Relaxed surfaces of BaMgPt2O6 (P-31m)

Miller indices refer to the conventional cell with roughly a = 5.3 Å, c = 6.2 Å. A slab's termination, or an adsorbate's site, needn't be the most stable one. Unless it was free, the lattice is the bulk crystal's, which may come from another functional.

A (0001) slab (2 Ba, 2 Mg, 12 O and 4 Pt atoms), relaxed in r2SCAN with the first 7 atoms held:
20
Lattice="5.2511 0 0 -2.6256 4.5476 0 0 0 26.2807" pbc="T T F"
Ba 0 0 12.099
O 3.47 0 14.182
O 0.891 1.542 14.182
O -1.735 3.005 14.182
Mg 0 0 15.24
Pt 2.626 1.516 15.24
Pt 0 3.032 15.24
O 3.365 0 8.154
O 0.943 1.634 8.154
O -1.682 2.914 8.154
Mg 0 0 8.806
Pt 2.626 1.516 9.183
Pt 0 3.032 9.183
O 1.727 0 10.2
O -0.863 1.495 10.2
O 1.762 3.052 10.2
O 1.762 0 16.325
O -0.881 1.526 16.325
O 1.745 3.022 16.325
Ba 0 0 18.239
